Relaxed crystal structures

HfTe4 (P21/m), relaxed in r2SCAN+D4:
{"group": "P2_1/m", "cell": {"a": 9.947, "b": 3.993, "c": 8.642, "beta": 100.26}, "sites": [["Hf", "2e", 0.6885, 0.25, 0.6683], ["Te", "2e", 0.6224, 0.75, 0.4157], ["Te", "2e", 0.622, 0.75, 0.8974], ["Te", "2e", 0.8808, 0.75, 0.8299], ["Te", "2e", 0.8944, 0.25, 0.4475]]}

Hf2Te7 (P21/m), relaxed in r2SCAN+D4:
{"group": "P2_1/m", "cell": {"a": 15.792, "b": 3.985, "c": 12.222, "beta": 129.56}, "sites": [["Hf", "2e", 0.5092, 0.25, 0.6873], ["Hf", "2e", 0.8471, 0.25, 0.6306], ["Te", "2e", 0.385, 0.75, 0.4587], ["Te", "2e", 0.7243, 0.75, 0.4012], ["Te", "2e", 0.5191, 0.75, 0.875], ["Te", "2e", 0.6857, 0.75, 0.862], ["Te", "2e", 0.8753, 0.75, 0.8277], ["Te", "2e", 0.0272, 0.75, 0.7864], ["Te", "2e", 0.9141, 0.25, 0.4461]]}

Hf2Te11 (C2/m), relaxed in r2SCAN+D4:
{"group": "C2/m", "cell": {"a": 14.949, "b": 3.956, "c": 15.781, "beta": 105.96}, "sites": [["Hf", "4i", 0.4038, 0, 0.7202], ["Te", "2a", 0, 0, 0], ["Te", "4i", 0.3599, 0, 0.8925], ["Te", "4i", 0.7575, 0, 0.7308], ["Te", "4i", 0.0431, 0, 0.8064], ["Te", "4i", 0.9793, 0, 0.6216], ["Te", "4i", 0.237, 0, 0.5662]]}

HfTe6 (Cmcm), relaxed in r2SCAN+D4:
{"group": "Cmcm", "cell": {"a": 3.988, "b": 14.842, "c": 16.643}, "sites": [["Hf", "4c", 0, 0.0118, 0.25], ["Te", "4b", 0, 0.5, 0], ["Te", "4c", 0, 0.3586, 0.25], ["Te", "8f", 0, 0.617, 0.1623], ["Te", "8f", 0, 0.8977, 0.1048]]}

Hf4Te23 (C2/m), relaxed in r2SCAN+D4:
{"group": "C2/m", "cell": {"a": 14.948, "b": 3.983, "c": 32.37, "beta": 96.18}, "sites": [["Hf", "4i", 0.5723, 0, 0.1318], ["Hf", "4i", 0.6376, 0, 0.3963], ["Te", "2a", 0, 0, 0], ["Te", "4i", 0.4325, 0, 0.0608], ["Te", "4i", 0.4854, 0, 0.2091], ["Te", "4i", 0.9207, 0, 0.135], ["Te", "4i", 0.1602, 0, 0.0842], ["Te", "4i", 0.1939, 0, 0.1724], ["Te", "4i", 0.1032, 0, 0.2646], ["Te", "4i", 0.7158, 0, 0.3157], ["Te", "4i", 0.2863, 0, 0.3915], ["Te", "4i", 0.0166, 0, 0.3541], ["Te", "4i", 0.0425, 0, 0.4416], ["Te", "4i", 0.7751, 0, 0.4694]]}

HfTe6 (C2/m), relaxed in r2SCAN+D4:
{"group": "C2/m", "cell": {"a": 14.903, "b": 4.013, "c": 16.49, "beta": 109.21}, "sites": [["Hf", "4i", 0.7354, 0, 0.7123], ["Te", "4i", 0.3353, 0, 0.9868], ["Te", "4i", 0.8863, 0, 0.8833], ["Te", "4i", 0.39, 0, 0.7293], ["Te", "4i", 0.1508, 0, 0.795], ["Te", "4i", 0.0965, 0, 0.6166], ["Te", "4i", 0.8024, 0, 0.5615]]}

Hf2Te13 (C2/m), relaxed in r2SCAN+D4:
{"group": "C2/m", "cell": {"a": 14.779, "b": 3.991, "c": 17.231, "beta": 93.58}, "sites": [["Hf", "4i", 0.8455, 0, 0.6963], ["Te", "2a", 0, 0, 0], ["Te", "4i", 0.3548, 0, 0.9451], ["Te", "4i", 0.7533, 0, 0.8435], ["Te", "4i", 0.1948, 0, 0.7011], ["Te", "4i", 0.4611, 0, 0.7772], ["Te", "4i", 0.4489, 0, 0.6144], ["Te", "4i", 0.719, 0, 0.5561]]}

Hf2Te11 (C2/m), relaxed in r2SCAN+D4:
{"group": "C2/m", "cell": {"a": 14.894, "b": 4.01, "c": 29.913, "beta": 101.54}, "sites": [["Hf", "4i", 0.7796, 0, 0.8472], ["Hf", "4i", 0.3549, 0, 0.6185], ["Te", "4i", 0.3375, 0, 0.9927], ["Te", "4i", 0.9049, 0, 0.9379], ["Te", "4i", 0.4317, 0, 0.8563], ["Te", "4i", 0.1831, 0, 0.8915], ["Te", "4i", 0.1543, 0, 0.7966], ["Te", "4i", 0.8677, 0, 0.7662], ["Te", "4i", 0.2763, 0, 0.702], ["Te", "4i", 0.7058, 0, 0.6155], ["Te", "4i", 0.9827, 0, 0.6678], ["Te", "4i", 0.9526, 0, 0.574], ["Te", "4i", 0.2218, 0, 0.53]]}

Hf2Te11 (Amm2), relaxed in r2SCAN+D4:
{"group": "Amm2", "cell": {"a": 30.63, "b": 4.014, "c": 14.975}, "sites": [["Hf", "2a", 0, 0, 0.5067], ["Hf", "4c", 0.2786, 0, 0.4845], ["Hf", "2b", 0.5, 0, 0.1356], ["Te", "2a", 0, 0, 0.8505], ["Te", "4c", 0.047, 0, 0.1086], ["Te", "4c", 0.0731, 0, 0.382], ["Te", "4c", 0.141, 0, -0.0079], ["Te", "4c", 0.1944, 0, 0.5825], ["Te", "4c", 0.2734, 0, 0.1334], ["Te", "4c", 0.2334, 0, 0.8752], ["Te", "4c", 0.3249, 0, 0.8765], ["Te", "4c", 0.3579, 0, 0.5994], ["Te", "4c", 0.4184, 0, 0.0296], ["Te", "2b", 0.5, 0, 0.4879], ["Te", "4c", 0.455, 0, 0.7466]]}
